Relaxed structures from a DFT study of these cases:
- bis(ethylbenzene)molybdenum adsorbed on a full inhibitor layer of trimethoxy(propyl)silane (bound by Si(nPr)(OMe)3 + H* → SiC5H13O2* + CH4O; 2.8 per nm²) on amorphous SiO2 with 4.1 OH per nm²
- the reaction [C5H13O2Si]* + Mo(PhEt)2 → [C5H13O2Si]Mo(PhEt)* + PhEt (Mo(PhEt)2 = bis(ethylbenzene)molybdenum) at a full inhibitor layer of trimethoxy(propyl)silane (bound by Si(nPr)(OMe)3 + H* → SiC5H13O2* + CH4O; 2.8 per nm²) on amorphous SiO2 with 4.1 OH per nm²
- the reaction O-H* + Mo(PhEt)2 → O-Mo(PhEt)(PhEt·H)* (Mo(PhEt)2 = bis(ethylbenzene)molybdenum) at a full inhibitor layer of trimethoxy(propyl)silane (bound by Si(nPr)(OMe)3 + H* → SiC5H13O2* + CH4O; 2.8 per nm²) on amorphous SiO2 with 4.1 OH per nm²
- bis(ethylbenzene)molybdenum adsorbed on a full inhibitor layer of trimethoxy(propyl)silane (bound by Si(nPr)(OMe)3 + H* → SiC5H13O2* + CH4O; 2.8 per nm²), less one molecule per cell, on amorphous SiO2 with 4.1 OH per nm²
- the reaction O-H* + Mo(PhEt)2 → O-Mo(PhEt)(PhEt·H)* (Mo(PhEt)2 = bis(ethylbenzene)molybdenum) at a full inhibitor layer of trimethoxy(propyl)silane (bound by Si(nPr)(OMe)3 + H* → SiC5H13O2* + CH4O; 2.8 per nm²), less one molecule per cell, on amorphous SiO2 with 4.1 OH per nm²
- the reaction [C5H13O2Si]* + Mo(PhEt)2 → [C5H13O2Si]Mo(PhEt)* + PhEt (Mo(PhEt)2 = bis(ethylbenzene)molybdenum) at a full inhibitor layer of trimethoxy(propyl)silane (bound by Si(nPr)(OMe)3 + H* → SiC5H13O2* + CH4O; 2.8 per nm²), less one molecule per cell, on amorphous SiO2 with 4.1 OH per nm²

They can include metastable forms and reference structures, such as a clean host or a free molecule. Learned potentials proposed many of the starting structures, and made any amorphous part.

A slab (C31H68MoO66Si32), relaxed in r2SCAN+rVV10 with the first 34 atoms held:
198
Lattice="12.0481 0 0 -0.1842 12.0409 0 0 0 32.5" pbc="T T F"
H 6.495 8.504 6
H 1.397 2.37 6.221
H 5.891 4.253 6.189
H 11.44 11.547 6.236
O 0.269 11.591 6.618
O 0.771 2.226 6.933
O 8.161 3.645 7.092
H 10.633 4.226 7.212
Si 6.606 3.958 7.436
Si 6.571 8.685 7.449
Si 0.771 0.764 7.654
O 7.192 10.182 7.744
H 2.94 4.14 7.884
Si 9.444 3.98 8.027
O 5.941 2.668 8.148
O 7.549 7.546 8.092
O 5.076 8.57 8.086
O 2.237 0.405 8.21
O 6.488 5.182 8.481
O 9.145 0.083 8.704
O 11.695 0.874 8.784
O 9.067 5.368 8.81
O 3.884 10.753 8.875
O 9.703 2.679 8.951
Si 7.654 6.183 8.968
Si 7.948 10.878 9.001
Si 3.326 0.06 9.347
Si 10.2 1.178 9.301
Si 4.285 9.267 9.312
O 8.806 9.659 9.647
O 2.968 8.441 9.835
O 6.863 11.426 10.101
O 5.329 9.28 10.562
O 2.308 11.819 10.685
Si 3.018 4.307 9.33
O 3.015 5.9 9.493
O 4.472 1.164 9.664
Si 5.362 2.516 9.659
O 4.382 3.747 9.989
O 1.801 3.602 10.136
O 7.309 6.463 10.521
Si 2.838 7.033 10.601
O 6.561 2.641 10.754
O 10.354 1.093 10.899
Si 9.202 9.475 11.215
O 1.399 6.786 11.322
O 11.751 3.286 11.55
O 10.682 10.02 11.48
O 4.115 7.063 11.616
Si 1.323 3.328 11.66
O 9.016 7.961 11.728
Si 7.119 11.482 11.721
O 9.069 3.176 11.815
Si 10.493 2.345 11.912
Si 4.973 8.422 11.928
O 7.967 0.869 12.002
Si 7.606 2.433 11.969
Si 7.665 7.092 11.964
Si 1.993 0.31 12.119
O 8.18 10.349 12.1
O 1.982 1.939 12.201
O 0.303 11.855 12.307
O 6.409 7.98 12.521
O 1.759 4.571 12.637
Si 1.205 6.103 12.796
Si 11.42 10.637 12.779
O 5.929 11.318 12.814
O 4.019 9.31 12.88
O 7.951 5.964 13.061
O 0.272 9.395 13.3
O 2.718 11.644 13.253
O 10.757 1.843 13.406
O 7.05 2.796 13.439
O 11.782 6.019 13.479
H 9.36 3.896 13.56
O 1.96 7.204 13.74
O 10.376 11.293 13.84
Si 3.346 10.325 13.952
Si 1.144 8.506 14.334
Si 10.256 0.735 14.475
O 9.335 4.237 14.463
Si 8.607 5.682 14.519
Si 5.92 11.365 14.465
O 8.697 1.043 14.748
Si 7.352 1.962 14.831
H 4.881 7.476 14.824
O 9.722 6.822 14.854
O 2.292 9.5 14.87
O 6.185 0.842 14.968
H 0.917 2.762 14.965
Si 11.301 6.504 14.984
O 4.48 10.824 14.967
O 7.014 10.392 15.145
H 9.617 9.36 15.221
H 2.43 1.867 15.302
O 0.081 7.869 15.371
C 1.698 2.573 15.709
O 7.512 5.61 15.705
O 11.05 0.917 15.842
H 2.206 3.514 15.926
C 5.023 7.644 15.893
H 7.329 3.869 16.045
H 7.168 6.477 16.023
O 7.242 2.902 16.11
O 11.629 5.408 16.122
O 6.389 7.961 16.159
H 4.353 8.438 16.223
C 9.667 9.628 16.275
H 4.776 6.725 16.428
H 9.764 10.71 16.368
Si 6.994 9.462 16.504
H 10.537 9.153 16.718
O 0.719 11.433 16.661
O 1.135 2.087 16.92
H 4.807 3.286 16.914
Si 0.135 0.808 17
H 2.524 6.73 16.974
O 8.512 9.177 16.972
H 2.238 10.143 17.125
H 4.888 0.831 17.291
H 1.367 7.86 17.614
C 1.687 10.958 17.592
H 4.986 10.215 17.735
Si 11.625 5.587 17.754
C 4.483 2.878 17.863
C 2.043 7.051 17.905
C 6.066 10.204 17.927
H 2.389 11.747 17.871
O 10.682 6.901 18.021
H 6.354 11.258 18.048
C 4.549 1.485 18.086
H 8.331 1.792 18.147
H 7.894 4.23 18.282
O 10.946 4.248 18.388
H 1.829 4.945 18.445
H 3.623 8.454 18.445
C 1.251 5.873 18.489
H 1.203 10.58 18.502
H 10.909 10.676 18.591
H 9.469 11.652 18.584
C 11.472 0.77 18.7
H 4.04 4.805 18.747
H 10.876 1.673 18.849
H 11.725 8.513 18.817
C 4.053 3.733 18.905
C 3.077 7.612 18.874
C 10.851 7.887 19.024
H 9.96 8.516 19.024
C 10.461 11.565 19.042
C 7.968 2.213 19.076
C 7.704 3.603 19.146
H 6.166 8.36 19.061
H 3.812 6.859 19.173
C 6.385 9.423 19.214
H 0.273 0.856 19.389
C 4.187 0.958 19.353
H 6.532 5.996 19.438
H 7.464 9.478 19.393
H 4.07 11.931 19.531
H 1.081 6.052 19.561
Mo 5.79 2.525 19.699
C 11.054 4.039 19.794
H 2.588 7.966 19.786
H 8.932 6.295 19.932
H -0.028 3.586 20.039
H 10.968 7.447 20.02
H 7.884 0.319 20.131
H 10.251 3.371 20.105
C 7.706 1.386 20.193
C 3.673 3.2 20.164
C 7.19 4.186 20.337
H 4.557 9.81 20.319
C 3.746 1.803 20.407
H 10.945 4.972 20.358
C 6.927 5.664 20.403
C 5.638 9.916 20.446
C 10.321 11.346 20.544
H 5.847 10.971 20.638
C 8.197 6.45 20.723
H 7.998 7.521 20.793
H 9.648 10.514 20.771
H 10.115 0.198 21.037
H 3.349 3.865 20.959
H 11.293 11.121 20.992
H 1.572 11.991 20.97
H 6.153 5.862 21.151
H 5.924 9.343 21.332
C 7.204 1.954 21.392
H 1.2 1.539 21.494
C 6.964 3.35 21.462
C 1.892 0.727 21.727
C 3.338 1.22 21.731
H 8.634 6.119 21.668
H 4.006 0.388 21.972
H 6.995 1.323 22.249
H 6.56 3.782 22.372
H 3.475 1.974 22.511
H 1.61 0.308 22.695

A slab (C31H68MoO66Si32), relaxed in r2SCAN+rVV10 with the first 34 atoms held:
198
Lattice="12.0481 0 0 -0.1842 12.0409 0 0 0 32.5" pbc="T T F"
H 6.495 8.504 6
H 1.397 2.37 6.221
H 5.891 4.253 6.189
H 11.44 11.547 6.236
O 0.269 11.591 6.618
O 0.771 2.226 6.933
O 8.161 3.645 7.092
H 10.633 4.226 7.212
Si 6.606 3.958 7.436
Si 6.571 8.685 7.449
Si 0.771 0.764 7.654
O 7.192 10.182 7.744
H 2.94 4.14 7.884
Si 9.444 3.98 8.027
O 5.941 2.668 8.148
O 7.549 7.546 8.092
O 5.076 8.57 8.086
O 2.237 0.405 8.21
O 6.488 5.182 8.481
O 9.145 0.083 8.704
O 11.695 0.874 8.784
O 9.067 5.368 8.81
O 3.884 10.753 8.875
O 9.703 2.679 8.951
Si 7.654 6.183 8.968
Si 7.948 10.878 9.001
Si 3.326 0.06 9.347
Si 10.2 1.178 9.301
Si 4.285 9.267 9.312
O 8.806 9.659 9.647
O 2.968 8.441 9.835
O 6.863 11.426 10.101
O 5.329 9.28 10.562
O 2.308 11.819 10.685
Si 3.012 4.305 9.332
O 3.004 5.897 9.494
O 4.472 1.163 9.664
Si 5.361 2.516 9.66
O 4.379 3.744 9.99
O 1.794 3.602 10.142
O 7.31 6.465 10.52
Si 2.84 7.033 10.602
O 6.56 2.637 10.759
O 10.351 1.087 10.9
Si 9.212 9.477 11.211
O 1.406 6.799 11.331
O 10.693 10.021 11.474
O 11.746 3.272 11.571
O 4.124 7.053 11.608
Si 1.319 3.328 11.667
O 9.026 7.963 11.718
Si 7.122 11.474 11.717
O 9.069 3.163 11.834
Si 10.49 2.327 11.928
Si 4.976 8.415 11.925
O 7.964 0.862 12.015
Si 7.602 2.424 11.978
Si 7.673 7.099 11.959
Si 1.996 0.307 12.123
O 8.192 10.35 12.097
O 1.983 1.938 12.201
O 0.307 11.85 12.331
O 6.414 7.98 12.519
O 1.743 4.578 12.64
Si 1.199 6.115 12.802
Si 11.424 10.622 12.785
O 5.927 11.298 12.799
O 4.005 9.293 12.871
O 7.981 5.974 13.051
O 0.279 9.382 13.3
O 2.733 11.643 13.25
O 10.753 1.806 13.418
O 7.045 2.782 13.45
O 11.768 6.059 13.47
H 9.335 3.9 13.566
O 1.959 7.199 13.762
Si 3.349 10.315 13.945
O 10.365 11.254 13.852
Si 1.145 8.506 14.353
Si 5.941 11.329 14.448
Si 10.257 0.698 14.491
O 9.324 4.243 14.47
Si 8.608 5.697 14.521
O 8.708 1.045 14.783
Si 7.345 1.94 14.837
H 0.708 2.951 14.757
O 9.727 6.815 14.902
O 2.291 9.51 14.876
O 4.502 10.789 14.949
O 6.2 0.803 14.965
Si 11.313 6.517 14.996
H 4.664 7.545 14.967
H 2.212 2.032 15.069
O 7.057 10.358 15.1
O 0.076 7.889 15.395
C 1.519 2.779 15.469
H 2.059 3.716 15.614
O 7.467 5.624 15.665
H 9.905 9.927 15.784
O 11.057 0.838 15.861
H 7.247 3.864 15.977
H 7.084 6.486 15.961
C 4.917 7.673 16.021
O 7.217 2.9 16.108
O 11.71 5.389 16.075
O 6.311 7.961 16.155
H 4.302 8.471 16.44
Si 6.979 9.436 16.468
H 4.711 6.745 16.555
O 1.001 11.719 16.592
O 0.993 2.372 16.728
H 9.756 3.113 16.834
H 4.573 3.232 16.759
C 9.651 9.772 16.832
Si 0.217 0.956 16.944
H 4.292 1.5 16.866
H 2.336 6.396 16.895
O 8.459 9.003 16.948
H 2.588 10.517 17.042
H 10.457 9.21 17.304
H 5.078 10.71 17.337
H 9.543 10.745 17.325
C 4.257 2.434 17.433
H 9.013 4.609 17.436
C 1.984 11.283 17.524
H 3.223 2.621 17.727
C 9.595 3.727 17.721
Si 11.665 5.382 17.724
H 2.822 0.063 17.835
C 6.014 10.341 17.77
H 6.809 4.444 17.995
C 2.325 6.341 17.991
O 10.833 6.761 18.037
H 6.577 11.244 18.043
H 1.675 4.279 18.163
H 1.07 8.101 18.235
H 6.174 2.066 18.342
O 10.846 4.097 18.299
H 3.327 6.024 18.296
H 2.803 8.441 18.274
C 1.317 5.277 18.438
H 1.513 10.847 18.412
H 9.016 3.167 18.456
C 2.038 7.72 18.569
C 11.647 0.911 18.686
H 10.687 1.438 18.717
C 5.174 2.377 18.654
H 5.238 8.566 18.736
C 6.164 4.699 18.824
H 11.244 11.908 18.95
H 6.934 6.72 19.007
C 5.708 9.512 19.023
H 9.702 8.013 19.184
C 5.268 3.717 19.327
C 10.173 7.032 19.264
H 4.804 1.634 19.369
H 0.743 2.565 19.446
C 6.237 5.989 19.404
H 1.245 5.272 19.534
H 9.394 6.29 19.468
H 6.644 9.238 19.521
H 3.838 10.483 19.527
H 1.505 1.011 19.722
C 0.54 1.53 19.729
H 2.03 7.683 19.663
C 4.795 10.244 19.998
H 10.88 7.044 20.102
H 5.243 11.183 20.326
C 4.436 4.061 20.423
H 8.484 2.085 20.499
H 9.641 4.296 20.523
C 5.412 6.313 20.508
H 3.753 3.319 20.824
H 4.584 9.642 20.885
Mo 6.599 4.437 21.043
C 4.511 5.346 21.02
H 5.478 7.291 20.971
H 6.477 0.835 21.117
C 12 1.49 21.134
H 11.062 2.049 21.176
C 8.206 2.833 21.236
C 8.857 4.091 21.244
H 11.789 0.463 21.444
H 0.633 1.928 21.867
H 3.885 5.584 21.872
C 6.529 1.181 22.153
C 7.177 2.534 22.165
C 8.478 5.07 22.193
H 8.959 6.042 22.191
H 5.498 1.266 22.51
H 8.321 0.057 22.637
C 7.296 0.163 22.997
H 6.634 11.222 22.96
C 6.809 3.525 23.113
C 7.452 4.789 23.126
H 6.011 3.316 23.818
H 7.146 5.544 23.841
H 7.343 0.479 24.041

A slab (C15H48O66Si32), relaxed in r2SCAN+rVV10 with the first 34 atoms held:
161
Lattice="12.0481 0 0 -0.1842 12.0409 0 0 0 30" pbc="T T F"
H 6.495 8.504 6
H 1.397 2.37 6.221
H 5.891 4.253 6.189
H 11.44 11.547 6.235
O 0.269 11.591 6.618
O 0.771 2.226 6.933
O 8.161 3.645 7.092
H 10.633 4.226 7.212
Si 6.606 3.958 7.436
Si 6.571 8.685 7.449
Si 0.771 0.764 7.654
O 7.192 10.182 7.744
H 2.94 4.14 7.884
Si 9.444 3.98 8.027
O 5.941 2.668 8.148
O 7.549 7.546 8.092
O 5.076 8.57 8.086
O 2.237 0.405 8.21
O 6.488 5.182 8.481
O 9.145 0.083 8.704
O 11.695 0.874 8.784
O 9.067 5.368 8.81
O 3.884 10.753 8.875
O 9.703 2.679 8.951
Si 7.654 6.183 8.968
Si 7.948 10.878 9.001
Si 3.326 0.06 9.346
Si 10.2 1.178 9.301
Si 4.285 9.267 9.312
O 8.806 9.659 9.647
O 2.968 8.441 9.835
O 6.863 11.426 10.101
O 5.329 9.28 10.562
O 2.308 11.819 10.685
Si 3.019 4.304 9.329
O 3.024 5.898 9.483
O 4.474 1.161 9.662
Si 5.364 2.513 9.662
O 4.381 3.74 9.992
O 1.795 3.607 10.132
O 7.305 6.464 10.519
Si 2.843 7.03 10.591
O 6.556 2.626 10.771
O 10.343 1.087 10.901
Si 9.197 9.473 11.217
O 1.399 6.789 11.299
O 11.741 3.272 11.549
O 10.668 10.032 11.493
O 4.117 7.054 11.61
Si 1.312 3.328 11.654
O 9.014 7.957 11.726
Si 7.11 11.471 11.72
O 9.06 3.159 11.837
Si 10.486 2.331 11.923
Si 4.968 8.418 11.923
O 7.961 0.853 12.031
Si 7.596 2.416 11.994
Si 7.661 7.09 11.963
Si 1.983 0.31 12.116
O 8.168 10.337 12.102
O 1.978 1.941 12.192
O 0.29 11.864 12.307
O 6.403 7.977 12.521
O 1.735 4.576 12.628
Si 1.185 6.112 12.769
Si 11.412 10.644 12.791
O 5.907 11.3 12.794
O 3.993 9.301 12.86
O 7.95 5.954 13.051
O 0.274 9.402 13.29
O 2.703 11.64 13.253
O 10.758 1.829 13.417
O 11.745 6.058 13.414
O 7.048 2.774 13.469
H 9.327 3.866 13.567
O 1.942 7.197 13.731
Si 3.33 10.313 13.941
O 10.382 11.288 13.878
Si 1.13 8.501 14.328
Si 5.92 11.323 14.444
Si 10.279 0.736 14.513
O 9.304 4.211 14.469
Si 8.585 5.662 14.516
H 4.856 7.566 14.688
O 8.729 1.071 14.82
H 0.866 2.895 14.772
Si 7.346 1.941 14.866
Si 11.296 6.497 14.944
O 9.708 6.787 14.869
O 2.28 9.492 14.868
O 4.475 10.801 14.946
O 6.214 0.788 14.971
H 2.348 1.95 15.096
O 7.006 10.32 15.093
H 9.64 9.316 15.348
O 0.055 7.867 15.351
C 1.672 2.716 15.49
H 2.23 3.644 15.619
O 7.468 5.592 15.68
C 4.96 7.603 15.772
O 11.104 0.914 15.869
O 11.704 5.359 16.008
H 7.096 6.458 15.978
O 7.169 2.876 16.149
H 7.232 3.843 16.061
O 6.313 7.907 16.123
H 4.715 6.623 16.181
H 4.267 8.341 16.177
C 9.631 9.539 16.413
Si 6.92 9.409 16.466
H 9.767 10.612 16.554
O 0.969 11.678 16.609
O 1.14 2.336 16.754
H 9.688 3.134 16.888
H 2.26 6.734 16.942
H 10.442 8.999 16.895
Si 0.266 0.975 16.959
O 8.409 9.113 17.011
H 2.985 12.005 17.01
H 2.401 10.339 17.186
C 2.15 11.386 17.35
H 4.833 10.165 17.489
H 8.954 4.589 17.591
H 9.242 0.392 17.705
Si 11.646 5.405 17.654
C 9.588 3.723 17.799
C 5.889 10.206 17.78
H 6.133 11.275 17.828
O 10.772 6.769 17.909
C 2.056 6.753 18.019
H 1.836 4.585 18.143
H 1.433 7.638 18.185
O 10.874 4.12 18.275
C 1.278 5.49 18.408
H 2.006 11.548 18.423
H 3.886 7.817 18.512
H 9.109 3.115 18.566
H 4.033 6.059 18.595
H 10.956 10.907 18.607
C 9.354 0.069 18.743
C 11.745 0.952 18.717
C 3.362 6.9 18.787
H 8.553 11.221 18.887
H 11.293 1.916 18.963
H 9.485 7.928 18.982
H 5.922 8.483 19.096
C 10.627 11.831 19.095
C 10.239 7.161 19.164
C 6.071 9.566 19.164
H 0.614 0.91 19.316
H 8.952 0.866 19.373
H 1.154 5.454 19.498
H 7.104 9.701 19.494
H 9.772 6.315 19.678
H 11.023 7.574 19.809
H 3.178 6.934 19.864
H 4.076 9.98 19.903
C 5.116 10.149 20.197
H 10.697 11.64 20.17
H 5.26 11.228 20.292
H 5.262 9.7 21.181

A slab (C15H48O66Si32), relaxed in r2SCAN+rVV10 with the first 34 atoms held:
161
Lattice="12.0481 0 0 -0.1842 12.0409 0 0 0 30" pbc="T T F"
H 6.495 8.504 6
H 1.397 2.37 6.221
H 5.891 4.253 6.189
H 11.44 11.547 6.235
O 0.269 11.591 6.618
O 0.771 2.226 6.933
O 8.161 3.645 7.092
H 10.633 4.226 7.212
Si 6.606 3.958 7.436
Si 6.571 8.685 7.449
Si 0.771 0.764 7.654
O 7.192 10.182 7.744
H 2.94 4.14 7.884
Si 9.444 3.98 8.027
O 5.941 2.668 8.148
O 7.549 7.546 8.092
O 5.076 8.57 8.086
O 2.237 0.405 8.21
O 6.488 5.182 8.481
O 9.145 0.083 8.704
O 11.695 0.874 8.784
O 9.067 5.368 8.81
O 3.884 10.753 8.875
O 9.703 2.679 8.951
Si 7.654 6.183 8.968
Si 7.948 10.878 9.001
Si 3.326 0.06 9.346
Si 10.2 1.178 9.301
Si 4.285 9.267 9.312
O 8.806 9.659 9.647
O 2.968 8.441 9.835
O 6.863 11.426 10.101
O 5.329 9.28 10.562
O 2.308 11.819 10.685
Si 3.022 4.305 9.33
O 3.03 5.898 9.482
O 4.474 1.161 9.663
Si 5.366 2.512 9.663
O 4.384 3.741 9.992
O 1.799 3.61 10.137
O 7.305 6.463 10.519
Si 2.845 7.029 10.591
O 6.557 2.623 10.772
O 10.342 1.087 10.901
Si 9.196 9.472 11.217
O 1.402 6.785 11.297
O 11.741 3.272 11.545
O 10.668 10.03 11.489
O 4.118 7.055 11.61
Si 1.312 3.329 11.657
O 9.014 7.956 11.727
Si 7.11 11.472 11.72
O 9.061 3.16 11.836
Si 10.488 2.332 11.922
Si 4.97 8.418 11.923
O 7.963 0.852 12.034
Si 7.598 2.416 11.995
Si 7.661 7.089 11.963
Si 1.982 0.311 12.115
O 8.166 10.336 12.102
O 1.978 1.941 12.196
O 0.288 11.866 12.305
O 6.404 7.976 12.521
O 1.73 4.576 12.636
Si 1.184 6.113 12.769
Si 11.411 10.645 12.786
O 5.905 11.302 12.792
O 4 9.302 12.865
O 7.948 5.955 13.054
O 0.276 9.407 13.288
O 2.699 11.637 13.252
O 10.761 1.833 13.416
O 11.74 6.067 13.406
O 7.052 2.775 13.471
H 9.33 3.869 13.574
O 1.939 7.199 13.73
Si 3.332 10.315 13.942
O 10.376 11.289 13.868
Si 1.129 8.505 14.327
Si 5.919 11.325 14.442
Si 10.285 0.736 14.51
O 9.3 4.215 14.476
Si 8.583 5.668 14.52
H 4.877 7.601 14.74
O 8.74 1.081 14.831
Si 7.352 1.944 14.868
H 1.124 2.753 14.917
Si 11.295 6.505 14.938
O 9.707 6.793 14.868
O 2.284 9.491 14.867
O 4.472 10.812 14.949
O 6.224 0.788 14.97
O 7.005 10.317 15.086
H 2.437 1.576 15.211
O 0.052 7.874 15.35
H 9.648 9.296 15.369
C 1.876 2.415 15.637
O 7.47 5.603 15.688
H 2.571 3.234 15.828
C 4.979 7.633 15.825
O 11.132 0.904 15.851
O 11.711 5.364 15.999
H 7.113 6.468 16.001
H 7.23 3.845 16.068
O 7.163 2.878 16.151
H 4.729 6.652 16.229
O 6.33 7.931 16.185
H 4.285 8.37 16.231
C 9.641 9.574 16.421
Si 6.93 9.446 16.486
H 9.779 10.653 16.508
O 0.787 11.416 16.716
H 9.737 3.15 16.818
O 1.261 2.057 16.87
H 10.454 9.06 16.928
Si 0.224 0.809 17.012
H 2.234 6.829 16.975
O 8.419 9.184 17.044
H 2.241 10.059 17.187
H 4.84 10.203 17.517
Si 11.64 5.408 17.644
C 1.803 10.964 17.605
H 8.943 4.488 17.672
H 2.593 11.715 17.722
C 9.637 3.65 17.781
C 5.901 10.285 17.776
H 6.118 11.362 17.755
O 10.72 6.741 17.898
C 1.998 6.843 18.046
H 9.53 0.325 18.194
O 10.913 4.09 18.249
H 1.86 4.668 18.161
H 1.331 7.701 18.188
C 1.262 5.55 18.417
H 9.228 2.949 18.508
H 3.773 7.984 18.582
H 1.387 10.732 18.591
C 11.553 0.888 18.712
H 3.98 6.233 18.693
H 10.316 11.034 18.781
C 10.286 0.055 18.941
H 11.363 1.942 18.932
C 3.273 7.051 18.852
H 9.436 7.877 19
C 10.207 7.124 19.165
H 5.993 8.648 19.192
C 6.145 9.733 19.187
H 0.282 0.58 19.423
H 1.12 5.504 19.505
H 7.193 9.89 19.457
H 9.767 6.268 19.688
H 10.996 7.55 19.794
H 3.053 7.092 19.922
H 4.184 10.189 19.991
C 5.236 10.379 20.224
H 5.377 11.462 20.245
C 9.708 0.252 20.336
H 9.463 1.302 20.51
H 8.614 11.707 20.482
H 10.244 11.994 21.102
H 5.43 9.993 21.227

A slab (C15H48O66Si32), relaxed in r2SCAN+rVV10 with the first 34 atoms held:
161
Lattice="12.0481 0 0 -0.1842 12.0409 0 0 0 30" pbc="T T F"
H 6.495 8.504 6
H 1.397 2.37 6.221
H 5.891 4.253 6.189
H 11.44 11.547 6.235
O 0.269 11.591 6.618
O 0.771 2.226 6.933
O 8.161 3.645 7.092
H 10.633 4.226 7.212
Si 6.606 3.958 7.436
Si 6.571 8.685 7.449
Si 0.771 0.764 7.654
O 7.192 10.182 7.744
H 2.94 4.14 7.884
Si 9.444 3.98 8.027
O 5.941 2.668 8.148
O 7.549 7.546 8.092
O 5.076 8.57 8.086
O 2.237 0.405 8.21
O 6.488 5.182 8.481
O 9.145 0.083 8.704
O 11.695 0.874 8.784
O 9.067 5.368 8.81
O 3.884 10.753 8.875
O 9.703 2.679 8.951
Si 7.654 6.183 8.968
Si 7.948 10.878 9.001
Si 3.326 0.06 9.346
Si 10.2 1.178 9.301
Si 4.285 9.267 9.312
O 8.806 9.659 9.647
O 2.968 8.441 9.835
O 6.863 11.426 10.101
O 5.329 9.28 10.562
O 2.308 11.819 10.685
Si 3.014 4.303 9.333
O 3.014 5.896 9.491
O 4.476 1.162 9.664
Si 5.367 2.515 9.665
O 4.379 3.74 9.991
O 1.792 3.61 10.146
O 7.316 6.458 10.524
Si 2.844 7.032 10.597
O 6.559 2.641 10.776
O 10.348 1.082 10.9
Si 9.206 9.47 11.209
O 1.406 6.797 11.319
O 10.695 10.006 11.436
O 11.75 3.258 11.587
O 4.122 7.055 11.61
Si 1.322 3.327 11.672
O 9.023 7.957 11.729
Si 7.121 11.476 11.719
O 9.08 3.158 11.844
Si 10.495 2.311 11.94
Si 4.979 8.415 11.924
O 7.964 0.863 12.02
Si 7.608 2.428 11.994
Si 7.673 7.086 11.966
Si 1.989 0.316 12.117
O 8.189 10.347 12.094
O 1.998 1.945 12.205
O 0.286 11.882 12.292
O 6.415 7.973 12.518
O 1.742 4.581 12.642
Si 11.433 10.629 12.73
Si 1.196 6.115 12.787
O 5.927 11.308 12.803
O 4.021 9.299 12.874
O 7.968 5.959 13.065
O 0.344 9.415 13.209
O 2.708 11.63 13.236
O 10.751 1.78 13.43
O 11.758 6.062 13.446
O 7.082 2.795 13.476
H 9.362 3.874 13.59
O 1.945 7.198 13.757
O 10.355 11.214 13.801
Si 3.351 10.326 13.936
Si 1.151 8.537 14.299
Si 10.249 0.643 14.475
O 9.35 4.236 14.486
Si 8.612 5.677 14.527
Si 5.919 11.367 14.453
O 8.71 1.01 14.783
Si 7.37 1.944 14.865
O 9.723 6.812 14.882
H 5.128 7.844 14.852
O 2.308 9.499 14.862
O 4.477 10.836 14.945
O 6.189 0.841 14.961
Si 11.313 6.562 14.954
H 0.637 3.122 15.075
H 2.418 3.119 15.073
O 7.006 10.39 15.135
O 0.027 7.973 15.315
H 9.523 9.446 15.498
C 1.531 2.846 15.645
O 7.513 5.629 15.711
O 11.065 0.698 15.848
O 1.577 1.445 15.887
C 5.217 7.729 15.934
H 7.365 3.828 16.112
O 11.761 5.537 16.116
H 7.268 6.497 16.1
O 7.268 2.864 16.165
H 5.027 6.687 16.191
O 6.544 8.062 16.364
H 4.472 8.359 16.426
H 1.521 3.396 16.589
H 2.267 6.949 16.591
C 9.659 9.415 16.58
Si 6.973 9.65 16.611
Si 0.409 0.639 16.684
O 0.74 11.123 16.724
H 10.005 8.427 16.871
H 10.404 10.157 16.863
H 2.765 11.478 17.078
H 2.611 5.342 17.171
O 8.441 9.7 17.269
H 2.197 9.821 17.343
H 4.787 10.411 17.394
C 2.128 6.288 17.454
C 1.937 10.873 17.457
Si 0.319 5.884 17.613
C 5.798 10.426 17.809
H 6.056 11.486 17.918
H 0.194 8.953 18.12
H 11.542 2.174 18.314
O 11.43 7.048 18.261
C 0.022 1.221 18.395
O 0.145 4.546 18.523
H 3.924 6.909 18.469
H 1.795 11.089 18.523
H 10.115 12.027 18.567
C 2.85 6.871 18.678
H 2.541 7.91 18.827
C 11.77 8.291 18.85
H 0.94 1.433 18.956
C 11.205 0.196 19.146
H 5.623 8.662 19.051
H 10.847 8.762 19.19
C 5.806 9.735 19.18
H 11.558 11.285 19.212
H 10.329 4.14 19.332
C 11.333 4.435 19.647
H 6.801 9.818 19.625
H 0.386 8.156 19.709
H 3.755 10.18 19.716
H 2.881 5.033 19.832
C 2.628 6.087 19.965
C 4.761 10.313 20.125
H 11.257 5.382 20.188
H 11.737 3.67 20.31
H 1.584 6.127 20.288
H 4.917 11.384 20.272
C 10.817 0.651 20.547
H 10.22 1.564 20.51
H 3.24 6.485 20.776
H 4.79 9.829 21.104
H 10.045 11.932 21.066
H 11.705 0.858 21.151
